Relaxed structures: Imma SiB3(010) on I-42d CuGaTe2(110)

2 cells of SiB3(010) on 2 of CuGaTe2(110), with [100] along [1-10]; the film is strained by +1.6% and −3.5% in the plane and +0.5% along its normal. The learned potential PET-MAD placed the film on the substrate, for up to three pairs of terminations. DFT then relaxed up to 6 Å on each side of the interface, with the rest of the substrate held and the rest of the film rigid, and the same atoms of each slab alone.

The interface (192 B, 22 Cu, 22 Ga, 64 Si and 44 Te atoms), relaxed in r2SCAN+rVV10:
344
Lattice="4.9109 6.925 0 -9.7651 6.925 0 0 0 61.44" pbc="T T F"
Te -5.002 6.11 6.607
Te 2.336 6.11 6.607
Te -0.088 2.702 6.89
Te -2.515 9.627 6.89
Cu -5.235 3.822 7.581
Cu 2.103 3.822 7.581
Ga -2.907 7.133 7.551
Ga 4.431 7.133 7.551
Cu -5.907 6.836 8.902
Cu 1.431 6.836 8.902
Ga -1.241 3.525 9.087
Te -8.438 6.148 9.145
Te -1.1 6.148 9.145
Te -6.102 9.444 9.053
Te 1.236 9.444 9.053
Ga -3.668 10.45 9.087
Te -4.848 6.083 11.136
Te 2.49 6.083 11.136
Cu 0 0.014 11.196
Cu -2.427 6.939 11.196
Ga -7.308 10.366 11.2
Ga 0.03 10.366 11.2
Te -0.034 2.576 11.251
Te -2.461 9.501 11.251
Cu -1.214 3.462 13.324
Te -1.235 6.019 13.275
Ga -6.096 6.925 13.324
Ga 1.242 6.925 13.324
Cu -3.641 10.387 13.324
Te -3.662 12.944 13.275
Te -3.634 2.637 13.373
Te -6.061 9.562 13.373
Ga 0 0 15.446
Te 0.035 2.637 15.397
Cu -4.883 3.463 15.446
Cu 2.455 3.463 15.446
Ga -2.427 6.925 15.446
Te -2.392 9.562 15.397
Te -4.904 6.019 15.495
Te 2.434 6.02 15.495
Te -6.117 9.482 17.52
Te 1.221 9.482 17.52
Ga -1.214 3.462 17.569
Te -8.516 6.099 17.617
Te -1.178 6.099 17.617
Cu -6.096 6.925 17.569
Cu 1.242 6.925 17.569
Ga -3.641 10.387 17.569
Te -4.847 6.099 19.642
Te 2.491 6.099 19.642
Cu 0 0 19.691
Te -0.021 2.557 19.74
Ga -4.883 3.463 19.691
Ga 2.455 3.463 19.691
Cu -2.427 6.925 19.691
Te -2.448 9.482 19.74
Cu -1.214 3.462 21.814
Te -1.235 6.019 21.765
Ga -6.096 6.925 21.814
Ga 1.242 6.925 21.814
Cu -3.641 10.387 21.814
Te -3.662 12.944 21.765
Te -3.634 2.637 21.862
Te -6.061 9.562 21.862
Te -2.354 9.593 23.827
Te 0.103 2.63 23.859
Te -4.852 5.969 23.942
Te 2.445 5.976 23.931
Ga -2.404 6.957 23.947
Ga 4.91 6.923 23.955
Cu -7.209 10.333 24.032
Cu 0.113 10.309 24.04
Ga -1.626 3.562 25.545
Cu -6.243 7.262 25.53
Cu 1.02 7.124 25.67
Ga -3.935 10.412 25.751
Te -8.43 6.136 26.132
Te -1.258 6.075 26.154
Te -6.295 9.6 26.298
Te 1.066 9.564 26.291
Te 2.674 6.229 27.745
Te -2.359 9.332 27.825
Cu -9.581 7.013 28.31
Te -0.984 3.457 29.29
Te -5.875 6.939 29.285
Cu -2.775 7.299 29.396
Ga -3.242 4.936 29.615
Si -5.67 11.891 29.587
Si 1.234 7.04 29.654
Ga -8.139 8.451 29.692
Si -0.61 8.495 29.668
Si -3.712 10.547 29.653
Si -4.702 3.455 30.613
Si -4.758 13.72 30.649
Si 0.265 5.228 30.677
Si -4.644 8.721 30.696
B -1.715 2.464 31.249
B -6.583 5.953 31.243
B 2.138 7.937 31.24
B -6.565 11.114 31.242
B -2.725 11.416 31.217
B -2.651 6.268 31.254
B -1.624 7.695 31.28
B -7.583 9.665 31.257
B -1.107 0.928 31.745
B -5.973 4.406 31.737
B -3.371 2.572 31.785
B 1.548 4.265 31.764
B -8.229 6.051 31.769
B -1.033 6.132 31.827
B -3.315 7.775 31.778
B -5.956 9.584 31.835
B -0.592 2.393 32.63
B 1.061 2.813 32.647
B -2.122 3.496 32.649
B 2.75 5.224 32.649
B -5.473 5.876 32.622
B -3.818 6.3 32.623
B -2.271 10.409 32.645
B -2.279 5.194 32.655
B 2.597 6.928 32.655
B -7.004 6.969 32.661
B -0.561 7.608 32.707
B 1.081 8.031 32.688
B -7.173 8.66 32.689
B -2.115 8.71 32.666
B -5.467 11.066 32.677
B -3.809 11.495 32.66
B -1.087 0.947 33.531
B 1.546 4.274 33.542
B -5.963 4.424 33.523
B -3.317 2.555 33.564
B -8.203 6.02 33.554
B -1.092 6.154 33.582
B -3.33 7.75 33.552
B -5.978 9.624 33.59
B -1.66 2.517 34.064
B -6.543 5.983 34.063
B -2.759 6.177 34.062
B -1.67 7.712 34.082
B 2.167 7.924 34.078
B -7.637 9.644 34.084
B -6.556 11.177 34.079
B -2.718 11.39 34.066
Si -4.638 3.485 34.627
Si 0.223 5.218 34.639
Si -9.521 6.939 34.629
Si -4.66 8.691 34.642
Si 1.26 2.098 35.808
Si -0.796 3.146 35.81
Si 3.514 5.282 35.809
Si -3.623 5.561 35.808
Si -5.679 6.609 35.81
Si 1.855 6.896 35.808
Si -1.369 8.745 35.809
Si -3.028 10.358 35.808
Si -4.64 3.473 36.984
Si 0.209 5.24 36.989
Si -9.523 6.935 36.984
Si -4.673 8.702 36.989
B -1.664 2.516 37.541
B -6.547 5.979 37.541
B -2.759 6.199 37.539
B -1.683 7.721 37.539
B 2.169 7.92 37.539
B -7.642 9.662 37.539
B -6.565 11.184 37.539
B -2.713 11.382 37.539
B -3.314 2.545 38.045
B -8.197 6.007 38.045
B -1.112 6.171 38.048
B -5.995 9.634 38.048
B -1.087 0.955 38.087
B 1.544 4.295 38.086
B -5.97 4.418 38.087
B -3.339 7.757 38.086
B -2.133 3.507 38.947
B -2.293 5.206 38.945
B -7.015 6.97 38.947
B -0.582 7.61 38.941
B 1.071 8.029 38.942
B -7.176 8.668 38.945
B -5.465 11.072 38.941
B -3.812 11.492 38.942
B -0.596 2.415 38.979
B 1.056 2.834 38.978
B 2.763 5.239 38.972
B -5.478 5.877 38.979
B -3.826 6.297 38.978
B 2.604 6.937 38.971
B -2.119 8.701 38.972
B -2.279 10.399 38.971
B -3.348 2.563 39.834
B -8.231 6.025 39.834
B -1.078 6.151 39.832
B -5.96 9.614 39.832
B -1.126 0.975 39.871
B 1.583 4.275 39.875
B -6.008 4.437 39.871
B -3.299 7.738 39.875
B -1.695 2.526 40.381
B -6.577 5.988 40.381
B -2.728 6.188 40.38
B -1.652 7.711 40.379
B 2.139 7.928 40.379
B -7.611 9.65 40.38
B -6.535 11.174 40.379
B -2.744 11.39 40.379
Si -4.683 3.508 40.932
Si 0.253 5.206 40.928
Si -9.565 6.97 40.932
Si -4.629 8.668 40.928
Si -1.383 3.551 42.111
Si -3.042 5.164 42.111
Si -6.266 7.013 42.111
Si 1.274 7.292 42.11
Si -0.782 8.34 42.112
Si -7.925 8.627 42.111
Si -3.608 10.755 42.11
Si -5.664 11.803 42.112
Si -4.687 3.508 43.292
Si 0.256 5.204 43.286
Si -9.57 6.971 43.292
Si -4.626 8.666 43.286
B -1.697 2.527 43.841
B -6.579 5.99 43.841
B -2.728 6.188 43.841
B -1.65 7.71 43.844
B 2.138 7.931 43.842
B -7.61 9.651 43.841
B -6.532 11.173 43.844
B -2.745 11.393 43.842
B 1.583 4.276 44.347
B -3.3 7.738 44.347
B -1.127 0.977 44.35
B -3.353 2.563 44.388
B -6.009 4.44 44.35
B -8.236 6.026 44.388
B -1.073 6.149 44.389
B -5.956 9.611 44.389
B -0.597 2.416 45.244
B 1.056 2.835 45.244
B 2.764 5.239 45.25
B -5.479 5.878 45.244
B -3.826 6.298 45.244
B 2.604 6.937 45.247
B -2.118 8.701 45.25
B -2.279 10.4 45.247
B -2.133 3.508 45.275
B -2.293 5.205 45.274
B -7.016 6.97 45.275
B -0.582 7.609 45.281
B 1.07 8.028 45.28
B -7.176 8.668 45.274
B -5.464 11.071 45.281
B -3.812 11.49 45.28
B -1.092 0.958 46.134
B 1.548 4.294 46.137
B -5.975 4.42 46.134
B -3.334 7.757 46.137
B -3.314 2.544 46.177
B -8.196 6.006 46.177
B -1.112 6.169 46.174
B -5.994 9.631 46.174
B -1.666 2.517 46.682
B -6.549 5.98 46.682
B -2.758 6.197 46.681
B -1.681 7.72 46.684
B 2.168 7.919 46.682
B -7.64 9.659 46.681
B -6.563 11.182 46.684
B -2.714 11.382 46.682
Si -4.643 3.475 47.23
Si 0.214 5.239 47.234
Si -9.526 6.937 47.23
Si -4.668 8.701 47.234
Si 1.26 2.098 48.412
Si -0.796 3.146 48.414
Si 3.514 5.282 48.414
Si -3.623 5.561 48.412
Si -5.679 6.609 48.414
Si 1.855 6.896 48.413
Si -1.369 8.745 48.414
Si -3.028 10.358 48.413
Si -4.646 3.471 49.571
Si 0.214 5.239 49.573
Si -9.528 6.934 49.571
Si -4.669 8.701 49.573
B -1.687 2.482 50.133
B -6.569 5.944 50.133
B -2.749 6.233 50.134
B -1.681 7.732 50.141
B 2.166 7.9 50.149
B -7.632 9.695 50.134
B -6.563 11.195 50.141
B -2.717 11.362 50.149
B -3.341 2.524 50.627
B -8.223 5.986 50.627
B -1.095 6.179 50.627
B -5.978 9.641 50.627
B -1.083 0.941 50.687
B 1.542 4.317 50.684
B -5.966 4.403 50.687
B -3.341 7.779 50.684
B -0.601 2.421 51.546
B -2.153 3.513 51.5
B -2.292 5.199 51.491
B -5.483 5.883 51.546
B -7.035 6.976 51.5
B -0.584 7.616 51.543
B -7.175 8.662 51.491
B -5.466 11.079 51.543
B 1.043 2.84 51.552
B 2.772 5.236 51.597
B -3.839 6.303 51.552
B 2.616 6.927 51.602
B 1.061 8.021 51.553
B -2.11 8.698 51.597
B -2.266 10.389 51.602
B -3.822 11.483 51.553
B -3.383 2.593 52.41
B -8.265 6.055 52.41
B -1.047 6.112 52.41
B -5.93 9.574 52.41
B -1.075 0.988 52.484
B 1.543 4.277 52.493
B -5.958 4.45 52.484
B -3.34 7.739 52.493
B -1.729 7.557 52.828
B 2.212 8.058 52.836
B -6.611 11.019 52.828
B -2.671 11.521 52.836
B -1.711 2.548 52.976
B -6.594 6.01 52.976
B -2.739 6.146 52.983
B -7.621 9.608 52.983
Si -4.431 3.837 53.532
Si -9.313 7.3 53.532
Si 0.161 5.088 53.57
Si -4.722 8.551 53.57
Si -1.413 3.846 54.543
Si -6.296 7.309 54.543
Si -3.275 5.244 54.867
Si -8.157 8.706 54.867

The strained slab of Imma SiB3(010) alone (192 B and 64 Si atoms), relaxed in r2SCAN+rVV10:
256
Lattice="4.9109 6.925 0 -9.7651 6.925 0 0 0 38.4" pbc="T T F"
Si -0.973 8.43 6.282
Si -3.412 10.663 6.281
Si -5.115 12.095 7.037
Si 0.749 7.009 7.053
Si -9.298 7.332 7.535
Si 0.034 4.848 7.551
Si -4.316 9.183 7.754
Si -0.057 9.898 7.758
B -2.818 11.332 8.249
B -1.719 2.493 8.338
B -1.555 7.754 8.253
B 2.179 7.918 8.26
B -7.562 9.658 8.329
B -6.54 11.165 8.254
B -6.709 5.788 8.449
B -2.574 6.373 8.451
B -1.033 0.964 8.736
B -5.99 4.338 8.743
B 1.527 4.265 8.732
B -3.295 7.822 8.744
B -3.355 2.567 8.806
B -8.325 6.031 8.793
B -0.959 6.132 8.796
B -5.927 9.59 8.803
B -5.462 5.845 9.63
B -3.82 6.315 9.632
B -0.588 2.429 9.662
B 1.075 2.807 9.658
B -2.142 3.522 9.691
B -2.274 5.209 9.681
B 2.736 5.226 9.666
B 2.664 6.93 9.671
B -7.008 6.951 9.681
B -0.525 7.595 9.745
B 1.124 8.02 9.731
B -7.138 8.637 9.688
B -2.079 8.7 9.706
B -2.294 10.386 9.703
B -5.493 11.061 9.729
B -3.845 11.491 9.743
B 1.535 4.265 10.549
B -1.05 0.971 10.552
B -3.302 2.557 10.608
B -5.955 4.405 10.553
B -8.209 6.009 10.602
B -1.07 6.149 10.605
B -3.327 7.754 10.555
B -5.98 9.601 10.606
B -1.647 2.53 11.098
B -6.54 5.969 11.094
B -2.741 6.19 11.093
B -1.663 7.692 11.107
B 2.211 7.932 11.104
B -7.634 9.629 11.095
B -6.58 11.153 11.104
B -2.708 11.393 11.105
Si -4.628 3.473 11.658
Si 0.227 5.197 11.665
Si -9.505 6.962 11.661
Si -4.655 8.688 11.662
Si 1.272 2.091 12.831
Si -0.784 3.139 12.833
Si 3.526 5.275 12.832
Si -3.61 5.553 12.831
Si -5.666 6.601 12.833
Si 1.867 6.888 12.832
Si -1.357 8.737 12.832
Si -3.015 10.351 12.832
Si -4.628 3.465 14.008
Si 0.222 5.232 14.013
Si -9.511 6.928 14.008
Si -4.661 8.695 14.013
B -1.652 2.509 14.565
B -6.534 5.971 14.565
B -2.747 6.192 14.562
B -1.67 7.714 14.562
B 2.181 7.912 14.562
B -7.629 9.654 14.562
B -6.553 11.176 14.562
B -2.701 11.375 14.562
B -1.075 0.948 15.11
B -3.302 2.537 15.068
B 1.556 4.287 15.109
B -5.958 4.41 15.11
B -8.184 6 15.068
B -1.1 6.164 15.071
B -3.326 7.75 15.109
B -5.983 9.626 15.071
B -0.584 2.407 16.002
B 1.068 2.827 16.001
B -2.12 3.5 15.971
B -2.281 5.199 15.968
B 2.776 5.231 15.996
B -5.466 5.87 16.002
B -3.814 6.289 16.001
B 2.616 6.929 15.995
B -7.003 6.963 15.971
B -0.57 7.602 15.965
B 1.083 8.022 15.965
B -7.163 8.661 15.968
B -2.107 8.694 15.996
B -2.267 10.392 15.995
B -5.453 11.065 15.965
B -3.8 11.484 15.965
B -1.114 0.967 16.895
B -3.336 2.555 16.858
B 1.595 4.268 16.898
B -5.996 4.43 16.895
B -8.219 6.018 16.858
B -1.066 6.144 16.855
B -3.287 7.73 16.898
B -5.948 9.606 16.855
B -1.683 2.518 17.405
B -6.565 5.981 17.405
B -2.716 6.18 17.403
B -1.64 7.704 17.403
B 2.151 7.92 17.402
B -7.598 9.643 17.403
B -6.522 11.166 17.403
B -2.731 11.383 17.402
Si -4.67 3.5 17.955
Si 0.265 5.199 17.951
Si -9.553 6.963 17.955
Si -4.617 8.661 17.951
Si -1.371 3.543 19.135
Si -3.03 5.157 19.134
Si -6.253 7.006 19.135
Si 1.287 7.285 19.133
Si -0.77 8.333 19.135
Si -7.912 8.62 19.134
Si -3.596 10.747 19.133
Si -5.652 11.795 19.135
Si -4.675 3.501 20.315
Si 0.269 5.197 20.31
Si -9.558 6.963 20.315
Si -4.614 8.659 20.31
B -1.685 2.52 20.865
B -6.567 5.983 20.865
B -2.715 6.181 20.864
B -1.638 7.703 20.867
B 2.15 7.923 20.865
B -7.598 9.643 20.864
B -6.52 11.165 20.867
B -2.733 11.386 20.865
B -1.114 0.97 21.373
B -3.341 2.556 21.411
B 1.595 4.269 21.371
B -5.997 4.432 21.373
B -8.223 6.019 21.411
B -1.061 6.142 21.413
B -3.288 7.731 21.371
B -5.943 9.604 21.413
B -0.584 2.409 22.267
B 1.069 2.828 22.268
B -2.121 3.5 22.298
B -2.281 5.198 22.297
B 2.776 5.231 22.273
B -5.467 5.871 22.267
B -3.814 6.29 22.268
B 2.616 6.93 22.27
B -7.004 6.963 22.298
B -0.569 7.601 22.304
B 1.083 8.02 22.304
B -7.163 8.661 22.297
B -2.106 8.694 22.273
B -2.266 10.392 22.27
B -5.452 11.064 22.304
B -3.8 11.483 22.304
B -1.08 0.95 23.157
B -3.301 2.536 23.2
B 1.561 4.287 23.16
B -5.962 4.413 23.157
B -8.184 5.999 23.2
B -1.099 6.161 23.197
B -3.322 7.749 23.16
B -5.982 9.624 23.197
B -1.654 2.51 23.705
B -6.537 5.972 23.705
B -2.746 6.189 23.705
B -1.668 7.712 23.707
B 2.181 7.912 23.706
B -7.628 9.652 23.705
B -6.551 11.175 23.707
B -2.702 11.374 23.706
Si -4.631 3.467 24.253
Si 0.227 5.231 24.257
Si -9.514 6.93 24.253
Si -4.656 8.694 24.257
Si 1.272 2.091 25.436
Si -0.784 3.139 25.437
Si 3.526 5.275 25.437
Si -3.61 5.553 25.436
Si -5.666 6.601 25.437
Si 1.867 6.888 25.436
Si -1.357 8.737 25.437
Si -3.015 10.351 25.436
Si -4.633 3.464 26.594
Si 0.226 5.231 26.597
Si -9.516 6.927 26.594
Si -4.657 8.694 26.597
B -1.674 2.474 27.156
B -6.557 5.937 27.156
B -2.737 6.225 27.157
B -1.669 7.725 27.164
B 2.178 7.892 27.172
B -7.619 9.688 27.157
B -6.551 11.187 27.164
B -2.705 11.355 27.172
B -1.071 0.933 27.71
B -3.328 2.516 27.65
B 1.554 4.309 27.708
B -5.954 4.396 27.71
B -8.211 5.979 27.65
B -1.083 6.171 27.65
B -3.328 7.772 27.708
B -5.966 9.634 27.65
B -2.141 3.506 28.523
B -2.28 5.192 28.515
B -7.023 6.968 28.523
B -7.162 8.654 28.515
B -0.588 2.413 28.57
B 1.055 2.833 28.575
B 2.785 5.229 28.62
B -5.471 5.876 28.57
B -3.827 6.295 28.575
B 2.628 6.92 28.626
B -0.571 7.609 28.566
B 1.073 8.013 28.576
B -2.098 8.691 28.62
B -2.254 10.382 28.626
B -5.454 11.071 28.566
B -3.81 11.476 28.576
B -3.37 2.585 29.433
B -8.253 6.048 29.433
B -1.035 6.104 29.434
B -5.917 9.567 29.434
B -1.063 0.981 29.508
B 1.555 4.27 29.517
B -5.945 4.443 29.508
B -3.328 7.732 29.517
B -1.716 7.549 29.852
B 2.224 8.051 29.859
B -6.599 11.012 29.852
B -2.658 11.513 29.859
B -1.699 2.54 29.999
B -6.581 6.003 29.999
B -2.726 6.138 30.006
B -7.609 9.601 30.006
Si -4.418 3.83 30.555
Si 0.173 5.081 30.593
Si -9.301 7.292 30.555
Si -4.71 8.544 30.593
Si -1.401 3.839 31.566
Si -6.284 7.301 31.566
Si -3.262 5.236 31.89
Si -8.145 8.699 31.89
